Relaxed structures from a DFT study of these cases:
- (benzene)(1,3-cyclohexadiene)ruthenium adsorbed on Si(100)-(2×1), with one H on each dimer atom
- the reaction Si-H* + Ru(C6H6)(chd) → Si-Ru(chd)(C6H6·H)* (Ru(C6H6)(chd) = (benzene)(1,3-cyclohexadiene)ruthenium) on Si(100)-(2×1), with one H on each dimer atom
- the reaction Ru(C6H6)(chd) → RuC12H14(H)* (in which its Ru-C bond parts, with what it took from the surface in brackets; Ru(C6H6)(chd) = (benzene)(1,3-cyclohexadiene)ruthenium) on Si(100)-(2×1), with one H on each dimer atom
- the reaction Si-H* + Ru(C6H6)(chd) → Si-Ru(C6H6)(chd·H)* (Ru(C6H6)(chd) = (benzene)(1,3-cyclohexadiene)ruthenium) on Si(100)-(2×1), with one H on each dimer atom
- the reaction Ru(C6H6)(chd) → Ru(C6H6)* + chd (Ru(C6H6)(chd) = (benzene)(1,3-cyclohexadiene)ruthenium) on Si(100)-(2×1), with one H on each dimer atom

They can include metastable forms and reference structures, such as a clean host or a free molecule. Learned potentials proposed many of the starting structures, and made any amorphous part.

A slab (C12H38RuSi56), relaxed in r2SCAN+rVV10 with the first 32 atoms held:
107
Lattice="10.8715 0 0 0 10.8715 0 0 0 32.5" pbc="T T F"
H 0.806 0.806 6.006
H 6.239 0.804 6
H 1.912 1.912 6.006
H 7.35 1.914 6
H 3.524 3.524 6.006
H 8.957 3.522 6
H 4.63 4.63 6.006
H 10.068 4.632 6
H 0.804 6.239 6
H 6.242 6.242 6.006
H 7.348 7.348 6.006
H 1.914 7.35 6
H 3.522 8.957 6
H 8.959 8.959 6.006
H 4.632 10.068 6
H 10.066 10.066 6.006
Si 0 0 6.928
Si 5.436 0 6.928
Si 2.718 2.718 6.928
Si 8.154 2.718 6.928
Si 0 5.436 6.928
Si 5.436 5.436 6.928
Si 2.718 8.154 6.928
Si 8.154 8.154 6.928
Si 4.077 1.359 8.287
Si 9.513 1.359 8.287
Si 1.359 4.077 8.287
Si 6.795 4.077 8.287
Si 4.077 6.795 8.287
Si 9.513 6.795 8.287
Si 1.359 9.513 8.287
Si 6.795 9.513 8.287
Si 8.129 0.024 9.643
Si 5.459 2.694 9.644
Si 10.849 2.741 9.644
Si 8.177 5.414 9.645
Si 2.695 5.458 9.643
Si 0.023 8.13 9.643
Si 5.413 8.178 9.644
Si 2.743 10.848 9.644
Si 1.362 1.359 10.917
Si 4.077 4.076 10.916
Si 6.795 6.797 10.92
Si 9.51 9.512 10.915
Si 6.795 1.359 11.085
Si 9.513 4.078 11.084
Si 1.358 6.793 11.083
Si 4.079 9.514 11.086
Si 10.87 0 12.225
Si 2.721 2.717 12.235
Si 5.435 5.435 12.231
Si 8.152 8.157 12.238
Si 5.438 0.001 12.49
Si 8.153 2.72 12.485
Si -0.001 5.436 12.487
Si 2.718 8.151 12.481
Si 9.592 1.283 13.719
Si 4.005 1.438 13.73
Si 1.436 3.998 13.725
Si 6.717 4.155 13.725
Si 4.152 6.717 13.723
Si 9.434 6.872 13.728
Si 6.872 9.439 13.735
Si 1.279 9.587 13.715
Si 2.209 0.501 14.931
Si 0.509 2.206 14.942
Si 3.225 4.926 14.943
Si 7.642 5.945 14.946
Si 5.937 7.647 14.945
Si 10.364 8.663 14.942
Si 8.667 10.372 14.946
Si 4.933 3.227 14.952
H 2.585 0.093 16.313
H 0.132 2.578 16.339
H 5.32 2.862 16.346
H 2.838 5.303 16.336
H 8.018 5.566 16.341
H 5.536 8.019 16.334
H 10.744 8.284 16.337
H 8.309 10.767 16.339
H 5.213 10.689 16.475
H 2.608 8.097 16.805
C 5.323 10.81 17.55
H 3.663 1.268 17.847
H 6.856 9.258 17.84
C 2.772 8.233 17.868
H 4.273 6.67 18.021
H 1.402 9.903 18.033
C 6.237 10.018 18.304
C 4.497 0.788 18.355
C 3.713 7.43 18.553
C 2.084 9.252 18.566
Ru 4.244 9.58 18.909
H 5.634 2.479 19.043
C 5.114 1.609 19.469
C 6.147 10.217 19.719
C 3.95 7.645 19.931
C 2.287 9.44 19.963
H 4.317 2.009 20.101
C 6.076 0.746 20.293
H 7.081 1.19 20.316
H 6.681 9.497 20.336
H 4.707 7.065 20.444
H 1.761 10.228 20.486
C 3.217 8.636 20.644
H 5.745 0.687 21.333
H 3.416 8.805 21.693

A slab (C12H38RuSi56), relaxed in r2SCAN+rVV10 with the first 32 atoms held:
107
Lattice="10.8715 0 0 0 10.8715 0 0 0 32.5" pbc="T T F"
H 0.806 0.806 6.006
H 6.239 0.804 6
H 1.912 1.912 6.006
H 7.35 1.914 6
H 3.524 3.524 6.006
H 8.957 3.522 6
H 4.63 4.63 6.006
H 10.068 4.632 6
H 0.804 6.239 6
H 6.242 6.242 6.006
H 7.348 7.348 6.006
H 1.914 7.35 6
H 3.522 8.957 6
H 8.959 8.959 6.006
H 4.632 10.068 6
H 10.066 10.066 6.006
Si 0 0 6.928
Si 5.436 0 6.928
Si 2.718 2.718 6.928
Si 8.154 2.718 6.928
Si 0 5.436 6.928
Si 5.436 5.436 6.928
Si 2.718 8.154 6.928
Si 8.154 8.154 6.928
Si 4.077 1.359 8.287
Si 9.513 1.359 8.287
Si 1.359 4.077 8.287
Si 6.795 4.077 8.287
Si 4.077 6.795 8.287
Si 9.513 6.795 8.287
Si 1.359 9.513 8.287
Si 6.795 9.513 8.287
Si 8.131 0.024 9.644
Si 5.459 2.695 9.643
Si 10.848 2.74 9.644
Si 8.176 5.413 9.643
Si 2.695 5.46 9.644
Si 0.025 8.131 9.643
Si 5.412 8.177 9.644
Si 2.741 10.847 9.644
Si 1.357 1.356 10.917
Si 4.078 4.078 10.917
Si 6.794 6.794 10.918
Si 9.516 9.514 10.917
Si 6.793 1.359 11.084
Si 9.512 4.077 11.083
Si 1.362 6.799 11.085
Si 4.075 9.511 11.086
Si 2.717 2.716 12.227
Si 5.436 5.436 12.236
Si 8.155 8.155 12.228
Si 0.003 10.869 12.239
Si 5.434 -0.001 12.485
Si 8.152 2.717 12.485
Si 0.001 5.439 12.479
Si 2.718 8.156 12.495
Si 9.586 1.283 13.725
Si 3.994 1.433 13.723
Si 1.434 4.001 13.714
Si 6.718 4.152 13.728
Si 4.157 6.718 13.733
Si 9.44 6.876 13.718
Si 6.873 9.435 13.72
Si 1.283 9.591 13.741
Si 0.501 2.221 14.938
Si 4.924 3.22 14.94
Si 3.22 4.923 14.939
Si 7.655 5.944 14.937
Si 5.952 7.648 14.944
Si 10.36 8.661 14.949
Si 8.658 10.364 14.943
Si 2.203 0.52 14.951
H 0.126 2.606 16.332
H 5.297 2.837 16.336
H 2.834 5.287 16.333
H 8.041 5.569 16.331
H 5.596 8.02 16.344
H 10.723 8.274 16.342
H 8.275 10.74 16.338
H 2.571 0.173 16.353
H 3.002 7.838 16.376
H 5.554 5.293 17.317
C 2.803 8.107 17.41
H 4.381 9.63 17.592
H 1.415 6.526 17.826
C 3.569 9.103 18.083
C 5.303 5.603 18.325
C 1.873 7.418 18.251
H 6.881 7.089 18.45
H 3.586 4.29 18.471
H 0.135 8.617 18.68
C 4.194 5.025 18.984
C 6.054 6.615 18.965
Ru 3.891 7.216 19.008
C 0.993 8.186 19.216
C 3.252 9.231 19.472
H 1.386 10.275 19.704
H 0.576 7.488 19.946
C 1.804 9.282 19.918
H 3.935 9.835 20.065
C 3.862 5.412 20.314
C 5.693 7.037 20.266
H 6.23 7.85 20.737
H 3.006 4.973 20.809
C 4.611 6.415 20.954
H 1.758 9.159 21.003
H 4.333 6.754 21.943

A slab (C12H38RuSi56), relaxed in r2SCAN+rVV10 with the first 32 atoms held:
107
Lattice="10.8715 0 0 0 10.8715 0 0 0 32.5" pbc="T T F"
H 0.806 0.806 6.006
H 6.239 0.804 6
H 1.912 1.912 6.006
H 7.35 1.914 6
H 3.524 3.524 6.006
H 8.957 3.522 6
H 4.63 4.63 6.006
H 10.068 4.632 6
H 0.804 6.239 6
H 6.242 6.242 6.006
H 7.348 7.348 6.006
H 1.914 7.35 6
H 3.522 8.957 6
H 8.959 8.959 6.006
H 4.632 10.068 6
H 10.066 10.066 6.006
Si 0 0 6.928
Si 5.436 0 6.928
Si 2.718 2.718 6.928
Si 8.154 2.718 6.928
Si 0 5.436 6.928
Si 5.436 5.436 6.928
Si 2.718 8.154 6.928
Si 8.154 8.154 6.928
Si 4.077 1.359 8.287
Si 9.513 1.359 8.287
Si 1.359 4.077 8.287
Si 6.795 4.077 8.287
Si 4.077 6.795 8.287
Si 9.513 6.795 8.287
Si 1.359 9.513 8.287
Si 6.795 9.513 8.287
Si 8.132 0.025 9.644
Si 5.46 2.696 9.643
Si 10.848 2.741 9.645
Si 8.177 5.412 9.644
Si 2.695 5.46 9.643
Si 0.024 8.131 9.643
Si 5.412 8.177 9.644
Si 2.741 10.849 9.643
Si 1.359 1.359 10.918
Si 4.079 4.079 10.916
Si 6.794 6.793 10.917
Si 9.514 9.515 10.917
Si 6.799 1.363 11.085
Si 9.512 4.076 11.086
Si 1.358 6.794 11.084
Si 4.077 9.514 11.083
Si 2.718 2.722 12.228
Si 5.438 5.434 12.236
Si 8.153 8.155 12.227
Si 0.003 10.869 12.237
Si 5.438 0.005 12.479
Si 8.156 2.719 12.495
Si 10.87 5.434 12.485
Si 2.716 8.154 12.483
Si 9.597 1.28 13.733
Si 4.003 1.441 13.716
Si 1.435 3.998 13.724
Si 6.718 4.155 13.738
Si 4.151 6.72 13.721
Si 9.434 6.874 13.72
Si 6.873 9.441 13.717
Si 1.285 9.587 13.731
Si 2.228 0.503 14.941
Si 4.921 3.228 14.947
Si 3.221 4.933 14.942
Si 7.638 5.961 14.942
Si 5.936 7.659 14.936
Si 10.365 8.654 14.947
Si 8.664 10.357 14.943
Si 0.522 2.205 14.951
H 2.64 0.122 16.324
H 0.15 2.578 16.348
H 5.279 2.85 16.346
H 2.842 5.313 16.335
H 8.004 5.614 16.344
H 5.561 8.039 16.331
H 10.731 8.26 16.339
H 8.28 10.726 16.337
H 8.444 2.413 16.493
H 0.192 0.058 17.205
C 8.233 2.689 17.519
H 9.723 4.253 17.587
H 6.758 1.12 17.818
H 1.59 1.676 18.059
C 8.949 3.732 18.135
C 7.269 1.959 18.274
C 0.348 10.777 18.281
H 0.842 9.8 18.376
H 9.149 10.066 18.52
C 1.219 1.025 18.856
C 9.866 10.757 18.958
H 2.11 0.611 19.349
Ru 9.184 1.901 19.369
C 8.706 4.054 19.498
C 6.987 2.311 19.612
C 0.421 1.852 19.844
H 9.298 4.819 19.982
H 0.881 2.796 20.131
H 6.252 1.749 20.176
C 7.723 3.347 20.234
C 9.748 0.103 20.368
C 10.523 1.192 20.857
H 9.045 10.444 21.001
H 7.547 3.593 21.274
H 10.447 1.533 21.884

A slab (C12H38RuSi56), relaxed in r2SCAN+rVV10 with the first 32 atoms held:
107
Lattice="10.8715 0 0 0 10.8715 0 0 0 32.5" pbc="T T F"
H 0.806 0.806 6.006
H 6.239 0.804 6
H 1.912 1.912 6.006
H 7.35 1.914 6
H 3.524 3.524 6.006
H 8.957 3.522 6
H 4.63 4.63 6.006
H 10.068 4.632 6
H 0.804 6.239 6
H 6.242 6.242 6.006
H 7.348 7.348 6.006
H 1.914 7.35 6
H 3.522 8.957 6
H 8.959 8.959 6.006
H 4.632 10.068 6
H 10.066 10.066 6.006
Si 0 0 6.928
Si 5.436 0 6.928
Si 2.718 2.718 6.928
Si 8.154 2.718 6.928
Si 0 5.436 6.928
Si 5.436 5.436 6.928
Si 2.718 8.154 6.928
Si 8.154 8.154 6.928
Si 4.077 1.359 8.287
Si 9.513 1.359 8.287
Si 1.359 4.077 8.287
Si 6.795 4.077 8.287
Si 4.077 6.795 8.287
Si 9.513 6.795 8.287
Si 1.359 9.513 8.287
Si 6.795 9.513 8.287
Si 8.131 0.025 9.644
Si 5.46 2.695 9.644
Si 10.847 2.741 9.643
Si 8.177 5.411 9.644
Si 2.696 5.459 9.643
Si 0.024 8.131 9.644
Si 5.413 8.177 9.643
Si 2.741 10.848 9.644
Si 1.356 1.357 10.916
Si 4.078 4.078 10.917
Si 6.794 6.794 10.916
Si 9.514 9.516 10.918
Si 6.797 1.361 11.086
Si 9.51 4.073 11.085
Si 1.36 6.795 11.083
Si 4.079 9.513 11.083
Si 10.869 0.003 12.239
Si 2.716 2.716 12.226
Si 5.437 5.437 12.235
Si 8.154 8.155 12.228
Si 5.438 0 12.485
Si 8.154 2.716 12.495
Si 10.87 5.433 12.479
Si 2.72 8.155 12.484
Si 9.588 1.28 13.741
Si 3.998 1.436 13.718
Si 1.431 3.996 13.717
Si 6.715 4.154 13.732
Si 4.154 6.721 13.727
Si 9.437 6.869 13.715
Si 6.878 9.438 13.723
Si 1.286 9.589 13.724
Si 2.214 0.508 14.943
Si 0.512 2.211 14.949
Si 4.918 3.225 14.941
Si 3.216 4.928 14.934
Si 7.651 5.948 14.941
Si 5.947 7.651 14.941
Si 10.372 8.65 14.937
Si 8.671 10.35 14.951
H 2.598 0.132 16.337
H 0.149 2.599 16.342
H 5.271 2.855 16.341
H 2.831 5.304 16.329
H 8.037 5.583 16.335
H 5.574 8.033 16.337
H 10.747 8.265 16.331
H 7.84 3.018 16.367
H 8.305 10.694 16.354
H 5.337 5.577 17.329
C 8.03 2.724 17.396
H 6.435 1.215 17.538
H 9.432 4.281 17.853
C 7.25 1.723 18.044
C 8.962 3.386 18.257
C 5.564 5.24 18.334
H 3.965 3.773 18.394
H 7.298 6.522 18.542
H 10.685 2.161 18.672
C 4.788 4.223 18.936
Ru 6.94 3.592 19.004
C 6.669 5.786 19.027
C 9.828 2.588 19.211
C 7.556 1.562 19.432
H 9.409 0.493 19.649
C 9.001 1.486 19.884
H 6.863 0.951 20.007
H 10.246 3.267 19.96
C 5.119 3.765 20.233
C 6.969 5.364 20.354
H 4.562 2.949 20.674
H 7.821 5.78 20.875
H 9.043 1.583 20.972
C 6.195 4.357 20.955
H 6.45 3.991 21.941

A slab (C12H38RuSi56), relaxed in r2SCAN+rVV10 with the first 32 atoms held:
107
Lattice="10.8715 0 0 0 10.8715 0 0 0 32.5" pbc="T T F"
H 0.806 0.806 6.006
H 6.239 0.804 6
H 1.912 1.912 6.006
H 7.35 1.914 6
H 3.524 3.524 6.006
H 8.957 3.522 6
H 4.63 4.63 6.006
H 10.068 4.632 6
H 0.804 6.239 6
H 6.242 6.242 6.006
H 7.348 7.348 6.006
H 1.914 7.35 6
H 3.522 8.957 6
H 8.959 8.959 6.006
H 4.632 10.068 6
H 10.066 10.066 6.006
Si 0 0 6.928
Si 5.436 0 6.928
Si 2.718 2.718 6.928
Si 8.154 2.718 6.928
Si 0 5.436 6.928
Si 5.436 5.436 6.928
Si 2.718 8.154 6.928
Si 8.154 8.154 6.928
Si 4.077 1.359 8.287
Si 9.513 1.359 8.287
Si 1.359 4.077 8.287
Si 6.795 4.077 8.287
Si 4.077 6.795 8.287
Si 9.513 6.795 8.287
Si 1.359 9.513 8.287
Si 6.795 9.513 8.287
Si 8.126 0.026 9.647
Si 5.461 2.69 9.646
Si 10.846 2.739 9.648
Si 8.178 5.41 9.64
Si 2.696 5.456 9.64
Si 0.02 8.132 9.641
Si 5.417 8.179 9.646
Si 2.744 10.855 9.641
Si 1.369 1.365 10.922
Si 4.076 4.072 10.915
Si 6.799 6.789 10.916
Si 9.509 9.514 10.916
Si 6.794 1.359 11.099
Si 9.488 4.059 11.087
Si 1.356 6.791 11.071
Si 4.096 9.541 11.08
Si 0.001 0.004 12.222
Si 5.447 5.417 12.223
Si 8.152 8.152 12.235
Si 2.73 2.72 12.251
Si 2.729 8.173 12.434
Si 5.439 0.024 12.527
Si 8.121 2.721 12.524
Si 10.856 5.42 12.455
Si 9.594 1.273 13.732
Si 1.417 4.01 13.707
Si 4.163 6.749 13.65
Si 9.429 6.837 13.703
Si 1.3 9.58 13.685
Si 4.012 1.485 13.789
Si 6.626 4.116 13.785
Si 6.893 9.44 13.753
Si 2.209 0.489 14.925
Si 0.516 2.207 14.941
Si 3.175 5.028 14.874
Si 7.634 5.917 14.926
Si 5.94 7.629 14.92
Si 10.421 8.597 14.894
Si 8.75 10.299 14.94
Si 4.815 3.291 15.173
H 7.088 1.955 15.713
H 5.38 0.103 15.976
H 2.716 5.588 16.181
H 2.559 0.065 16.317
H 0.141 2.577 16.344
H 8.014 5.576 16.335
H 5.52 7.965 16.316
H 10.806 8.231 16.292
H 8.513 10.595 16.378
H 5.769 3.925 16.605
C 6.783 1.598 16.692
C 5.942 0.458 16.833
H 2.484 3.869 17.332
Ru 5.107 2.712 17.475
H 8.091 2.921 17.81
C 7.457 2.043 17.863
H 4.37 5.374 18.007
H 5.489 9.578 17.984
C 6.051 10.504 17.958
H 2.615 1.476 18.11
C 3.224 3.565 18.058
C 3.262 2.229 18.545
C 4.29 4.406 18.493
C 7.497 1.231 19
C 6.861 10.861 19.024
C 4.306 1.911 19.426
H 4.475 0.866 19.661
H 8.077 1.557 19.855
C 4.808 4.346 19.908
H 5.83 4.734 19.922
H 6.955 10.215 19.887
C 4.766 2.91 20.465
H 4.217 5.02 20.541
H 5.748 2.613 20.838
H 4.085 2.859 21.324

A slab (C12H38RuSi56), relaxed in r2SCAN+rVV10 with the first 32 atoms held:
107
Lattice="10.8715 0 0 0 10.8715 0 0 0 32.5" pbc="T T F"
H 0.806 0.806 6.006
H 6.239 0.804 6
H 1.912 1.912 6.006
H 7.35 1.914 6
H 3.524 3.524 6.006
H 8.957 3.522 6
H 4.63 4.63 6.006
H 10.068 4.632 6
H 0.804 6.239 6
H 6.242 6.242 6.006
H 7.348 7.348 6.006
H 1.914 7.35 6
H 3.522 8.957 6
H 8.959 8.959 6.006
H 4.632 10.068 6
H 10.066 10.066 6.006
Si 0 0 6.928
Si 5.436 0 6.928
Si 2.718 2.718 6.928
Si 8.154 2.718 6.928
Si 0 5.436 6.928
Si 5.436 5.436 6.928
Si 2.718 8.154 6.928
Si 8.154 8.154 6.928
Si 4.077 1.359 8.287
Si 9.513 1.359 8.287
Si 1.359 4.077 8.287
Si 6.795 4.077 8.287
Si 4.077 6.795 8.287
Si 9.513 6.795 8.287
Si 1.359 9.513 8.287
Si 6.795 9.513 8.287
Si 8.132 0.022 9.644
Si 5.459 2.695 9.644
Si 10.848 2.742 9.644
Si 8.177 5.413 9.644
Si 2.692 5.461 9.642
Si 0.024 8.131 9.644
Si 5.414 8.177 9.644
Si 2.742 10.848 9.644
Si 1.358 1.358 10.916
Si 4.074 4.08 10.913
Si 6.797 6.797 10.919
Si 9.514 9.511 10.921
Si 6.797 1.359 11.083
Si 9.512 4.077 11.086
Si 1.357 6.795 11.086
Si 4.079 9.513 11.084
Si 0.001 0.002 12.236
Si 2.717 2.72 12.227
Si 5.432 5.438 12.227
Si 8.159 8.15 12.24
Si 5.44 0 12.484
Si 8.155 2.716 12.486
Si 10.869 5.436 12.489
Si 2.718 8.155 12.484
Si 9.591 1.282 13.732
Si 4.004 1.441 13.716
Si 1.433 3.998 13.722
Si 6.713 4.155 13.714
Si 4.153 6.722 13.724
Si 9.437 6.867 13.741
Si 6.877 9.437 13.726
Si 1.285 9.59 13.726
Si 2.22 0.512 14.935
Si 0.513 2.21 14.948
Si 4.927 3.229 14.939
Si 3.221 4.929 14.933
Si 7.634 5.937 14.942
Si 5.944 7.65 14.942
Si 10.373 8.659 14.952
Si 8.666 10.361 14.951
H 2.619 0.148 16.326
H 0.146 2.577 16.347
H 5.305 2.853 16.335
H 2.826 5.309 16.32
H 7.971 5.529 16.334
H 5.575 8.036 16.336
H 10.77 8.284 16.342
H 8.287 10.738 16.346
H 2.589 7.985 16.65
H 10.681 5.646 16.755
H 9.897 4.393 17.699
H 9.274 7.193 17.735
C 2.707 8.09 17.722
C 10.432 5.35 17.782
H 4.11 6.439 17.907
H 1.263 9.688 17.901
H 1.574 4.51 18.085
C 3.575 7.214 18.439
C 1.965 9.054 18.427
C 9.552 6.413 18.45
C 0.847 5.166 18.559
H 8.608 5.973 18.799
Ru 1.559 7.065 19.335
C 10.286 7.043 19.616
C 3.734 7.341 19.837
C 2.081 9.149 19.841
C 0.845 5.164 19.99
H 9.831 7.952 20.006
H 4.399 6.671 20.367
H 1.465 9.855 20.383
C 2.969 8.297 20.544
H 1.47 4.511 20.59
C 0.066 6.202 20.575
H 0.06 6.378 21.645
H 3.049 8.371 21.621

A slab (C12H38RuSi56), relaxed in r2SCAN+rVV10 with the first 32 atoms held:
107
Lattice="10.8715 0 0 0 10.8715 0 0 0 32.5" pbc="T T F"
H 0.806 0.806 6.005
H 6.239 0.804 6
H 1.912 1.912 6.005
H 7.35 1.914 6
H 3.524 3.524 6.005
H 8.957 3.522 6
H 4.63 4.63 6.005
H 10.068 4.632 6
H 0.804 6.239 6
H 6.242 6.242 6.005
H 7.348 7.348 6.005
H 1.914 7.35 6
H 3.522 8.957 6
H 8.959 8.959 6.005
H 4.632 10.068 6
H 10.066 10.066 6.005
Si 0 0 6.928
Si 5.436 0 6.928
Si 2.718 2.718 6.928
Si 8.154 2.718 6.928
Si 0 5.436 6.928
Si 5.436 5.436 6.928
Si 2.718 8.154 6.928
Si 8.154 8.154 6.928
Si 4.077 1.359 8.287
Si 9.513 1.359 8.287
Si 1.359 4.077 8.287
Si 6.795 4.077 8.287
Si 4.077 6.795 8.287
Si 9.513 6.795 8.287
Si 1.359 9.513 8.287
Si 6.795 9.513 8.287
Si 8.126 0.027 9.649
Si 5.46 2.693 9.647
Si 10.847 2.737 9.645
Si 8.174 5.409 9.64
Si 2.696 5.457 9.641
Si 0.021 8.133 9.64
Si 5.416 8.181 9.645
Si 2.746 10.849 9.64
Si 1.368 1.358 10.915
Si 4.078 4.077 10.917
Si 6.794 6.789 10.914
Si 9.511 9.513 10.918
Si 6.79 1.36 11.101
Si 9.488 4.056 11.081
Si 1.359 6.797 11.073
Si 4.098 9.538 11.086
Si 0.006 0.001 12.226
Si 2.731 2.71 12.234
Si 5.439 5.43 12.233
Si 8.151 8.148 12.228
Si 10.855 5.42 12.444
Si 2.736 8.17 12.448
Si 5.43 0.031 12.532
Si 8.123 2.72 12.523
Si 9.589 1.263 13.735
Si 1.412 3.996 13.674
Si 4.153 6.74 13.688
Si 9.436 6.838 13.694
Si 6.887 9.431 13.741
Si 1.317 9.593 13.695
Si 4.018 1.519 13.797
Si 6.646 4.142 13.778
Si 2.213 0.517 14.935
Si 0.508 2.215 14.928
Si 3.154 4.989 14.874
Si 7.644 5.935 14.934
Si 5.942 7.639 14.939
Si 10.44 8.587 14.885
Si 8.756 10.267 14.927
H 6.597 1.446 15.081
Si 4.879 3.306 15.174
C 6.671 1.379 16.161
H 2.602 5.503 16.166
H 2.54 0.132 16.345
H 0.14 2.608 16.326
H 8.225 2.928 16.277
H 8.03 5.585 16.338
H 5.556 8.006 16.339
H 10.809 8.217 16.286
H 5.055 10.855 16.325
H 8.512 10.524 16.371
C 7.584 2.253 16.827
C 5.805 0.535 16.882
H 2.751 3.336 17.227
H 4.405 5.307 17.291
Ru 5.521 2.664 17.465
C 3.547 3.384 17.958
C 4.463 4.498 18.004
C 6.25 0.046 18.233
C 7.576 2.21 18.247
H 7.011 10.123 18.178
H 3.259 1.424 18.749
H 8.117 2.97 18.799
H 6.324 5.119 18.815
H 5.401 10.514 18.787
C 6.748 1.301 18.909
C 3.823 2.344 18.867
C 5.52 4.395 18.912
H 6.665 1.382 19.986
C 4.252 2.695 20.277
C 5.325 3.796 20.283
H 6.278 3.41 20.655
H 4.607 1.802 20.795
H 3.365 3.031 20.828
H 5.045 4.602 20.972

A slab (C6H30RuSi56), relaxed in r2SCAN+rVV10 with the first 32 atoms held:
93
Lattice="10.8715 0 0 0 10.8715 0 0 0 32.5" pbc="T T F"
H 0.806 0.806 6.006
H 6.239 0.804 6
H 1.912 1.912 6.006
H 7.35 1.914 6
H 3.524 3.524 6.006
H 8.957 3.522 6
H 4.63 4.63 6.006
H 10.068 4.632 6
H 0.804 6.239 6
H 6.242 6.242 6.006
H 7.348 7.348 6.006
H 1.914 7.35 6
H 3.522 8.957 6
H 8.959 8.959 6.006
H 4.632 10.068 6
H 10.066 10.066 6.006
Si 0 0 6.928
Si 5.436 0 6.928
Si 2.718 2.718 6.928
Si 8.154 2.718 6.928
Si 0 5.436 6.928
Si 5.436 5.436 6.928
Si 2.718 8.154 6.928
Si 8.154 8.154 6.928
Si 4.077 1.359 8.287
Si 9.513 1.359 8.287
Si 1.359 4.077 8.287
Si 6.795 4.077 8.287
Si 4.077 6.795 8.287
Si 9.513 6.795 8.287
Si 1.359 9.513 8.287
Si 6.795 9.513 8.287
Si 8.127 0.026 9.644
Si 10.849 2.741 9.64
Si 8.179 5.413 9.637
Si 0.025 8.128 9.645
Si 5.412 8.181 9.638
Si 2.741 10.85 9.639
Si 5.453 2.699 9.652
Si 2.702 5.451 9.651
Si 1.363 1.363 10.911
Si 4.078 4.076 10.949
Si 6.797 6.797 10.902
Si 9.51 9.512 10.913
Si 6.791 1.36 11.089
Si 9.512 4.076 11.076
Si 1.362 6.789 11.086
Si 4.078 9.517 11.078
Si -0.001 0.002 12.217
Si 5.456 5.447 12.241
Si 8.15 8.152 12.225
Si 2.713 2.706 12.263
Si 5.428 0 12.492
Si 8.154 2.725 12.482
Si 10.864 5.432 12.483
Si 2.725 8.156 12.476
Si 9.583 1.276 13.712
Si 1.402 3.99 13.745
Si 6.732 4.155 13.737
Si 4.166 6.739 13.726
Si 9.431 6.87 13.718
Si 6.866 9.428 13.72
Si 1.277 9.584 13.703
Si 4.012 1.432 13.763
Si 3.282 4.87 14.82
Si 2.2 0.487 14.935
Si 4.933 3.253 14.935
Si 10.365 8.659 14.928
Si 8.659 10.358 14.928
Si 0.493 2.187 14.95
Si 7.657 5.944 14.955
Si 5.953 7.645 14.961
H 2.537 0.061 16.331
H 0.097 2.551 16.349
H 8.055 5.579 16.35
H 10.748 8.286 16.325
H 8.288 10.739 16.328
H 3.201 5.349 16.418
H 5.579 8.04 16.354
H 5.335 5.061 16.625
Ru 4.161 4.067 17.06
H 4.36 1.115 17.561
H 2.014 1.93 17.785
C 4.164 2.069 18.035
C 2.834 2.525 18.163
H 6.265 2.501 18.416
C 5.248 2.852 18.52
C 2.6 3.816 18.683
H 1.592 4.211 18.691
C 4.983 4.118 19.109
C 3.662 4.598 19.211
H 5.808 4.732 19.445
H 3.466 5.578 19.623

A slab (C6H30RuSi56), relaxed in r2SCAN+rVV10 with the first 32 atoms held:
93
Lattice="10.8715 0 0 0 10.8715 0 0 0 32.5" pbc="T T F"
H 0.806 0.806 6.006
H 6.239 0.804 6
H 1.912 1.912 6.006
H 7.35 1.914 6
H 3.524 3.524 6.006
H 8.957 3.522 6
H 4.63 4.63 6.006
H 10.068 4.632 6
H 0.804 6.239 6
H 6.242 6.242 6.006
H 7.348 7.348 6.006
H 1.914 7.35 6
H 3.522 8.957 6
H 8.959 8.959 6.006
H 4.632 10.068 6
H 10.066 10.066 6.006
Si 0 0 6.928
Si 5.436 0 6.928
Si 2.718 2.718 6.928
Si 8.154 2.718 6.928
Si 0 5.436 6.928
Si 5.436 5.436 6.928
Si 2.718 8.154 6.928
Si 8.154 8.154 6.928
Si 4.077 1.359 8.287
Si 9.513 1.359 8.287
Si 1.359 4.077 8.287
Si 6.795 4.077 8.287
Si 4.077 6.795 8.287
Si 9.513 6.795 8.287
Si 1.359 9.513 8.287
Si 6.795 9.513 8.287
Si 8.127 0.025 9.644
Si 10.849 2.741 9.64
Si 8.179 5.413 9.637
Si 0.025 8.128 9.645
Si 5.412 8.18 9.639
Si 2.741 10.85 9.64
Si 5.453 2.699 9.652
Si 2.702 5.451 9.651
Si 1.363 1.363 10.912
Si 4.078 4.076 10.949
Si 6.797 6.797 10.903
Si 9.51 9.512 10.913
Si 6.791 1.36 11.089
Si 9.512 4.076 11.076
Si 1.363 6.789 11.086
Si 4.078 9.517 11.078
Si -0.001 0.002 12.218
Si 5.456 5.447 12.241
Si 8.151 8.152 12.225
Si 2.713 2.707 12.263
Si 5.429 -0.001 12.491
Si 8.155 2.725 12.482
Si 10.864 5.432 12.483
Si 2.725 8.155 12.476
Si 9.584 1.276 13.713
Si 1.403 3.99 13.746
Si 6.732 4.154 13.737
Si 4.167 6.739 13.726
Si 9.431 6.87 13.718
Si 6.866 9.427 13.721
Si 1.277 9.584 13.704
Si 4.013 1.431 13.762
Si 3.281 4.872 14.822
Si 2.202 0.486 14.934
Si 4.932 3.253 14.935
Si 10.364 8.659 14.928
Si 8.658 10.358 14.93
Si 0.494 2.186 14.95
Si 7.657 5.943 14.955
Si 5.954 7.644 14.962
H 2.541 0.059 16.329
H 0.102 2.549 16.35
H 8.057 5.578 16.35
H 10.748 8.287 16.326
H 8.287 10.74 16.328
H 3.212 5.355 16.42
H 5.58 8.039 16.355
H 5.348 5.038 16.623
Ru 4.16 4.061 17.06
H 4.399 1.116 17.567
H 2.037 1.895 17.76
C 4.182 2.066 18.039
C 2.843 2.502 18.147
H 6.271 2.533 18.442
C 5.247 2.867 18.535
C 2.583 3.79 18.663
H 1.569 4.169 18.658
C 4.954 4.129 19.123
C 3.625 4.588 19.207
H 5.765 4.756 19.47
H 3.409 5.565 19.616
